Relaxed surfaces of W3Si (P4/nmm)

Miller indices refer to the conventional cell with roughly a = 3.2 Å, c = 11.8 Å. A slab's termination, or an adsorbate's site, needn't be the most stable one. Unless it was free, the lattice is the bulk crystal's, which may come from another functional.

A (001) slab with H added as an adsorbate (HSi8W24), relaxed in r2SCAN with the first 20 atoms held:
33
Lattice="6.3615 0 0 0 6.3615 0 0 0 25.1876" pbc="T T F"
Si 2.386 2.386 6.213
Si 5.566 2.386 6.213
Si 2.386 5.566 6.213
Si 5.566 5.566 6.213
W 0.795 0.795 7.417
W 3.976 0.795 7.417
W 0.795 3.976 7.417
W 3.976 3.976 7.417
W 2.386 2.386 8.971
W 5.566 2.386 8.971
W 2.386 5.566 8.971
W 5.566 5.566 8.971
W 0.795 0.795 10.58
W 3.976 0.795 10.58
W 0.795 3.976 10.58
W 3.976 3.976 10.58
W 2.386 2.386 12.108
W 5.566 2.386 12.108
W 2.386 5.566 12.108
W 5.566 5.566 12.108
W 0.795 0.795 13.7
W 3.976 0.795 13.715
W 0.795 3.976 13.715
W 3.976 3.976 13.717
W 2.38 2.38 15.262
W 5.571 2.38 15.262
W 2.38 5.571 15.262
W 5.571 5.571 15.262
Si 3.976 0.795 16.459
Si 0.795 3.976 16.459
Si 3.976 3.976 16.53
Si 0.795 0.795 16.572
H 0.795 0.795 18.058

A (001) slab with H added as an adsorbate (HSi8W24), relaxed in r2SCAN with the first 20 atoms held:
33
Lattice="6.3615 0 0 0 6.3615 0 0 0 25.1876" pbc="T T F"
Si 2.386 2.386 6.213
Si 5.566 2.386 6.213
Si 2.386 5.566 6.213
Si 5.566 5.566 6.213
W 0.795 0.795 7.417
W 3.976 0.795 7.417
W 0.795 3.976 7.417
W 3.976 3.976 7.417
W 2.386 2.386 8.971
W 5.566 2.386 8.971
W 2.386 5.566 8.971
W 5.566 5.566 8.971
W 0.795 0.795 10.58
W 3.976 0.795 10.58
W 0.795 3.976 10.58
W 3.976 3.976 10.58
W 2.386 2.386 12.108
W 5.566 2.386 12.108
W 2.386 5.566 12.108
W 5.566 5.566 12.108
W 0.791 0.799 13.713
W 3.98 0.799 13.713
W 0.791 3.972 13.713
W 3.98 3.972 13.713
W 2.386 5.566 15.214
W 2.386 2.386 15.303
W 5.566 2.386 15.338
W 5.566 5.566 15.303
Si 0.812 0.779 16.475
Si 3.959 0.779 16.475
Si 0.812 3.993 16.475
Si 3.959 3.993 16.475
H 5.566 2.386 17.083
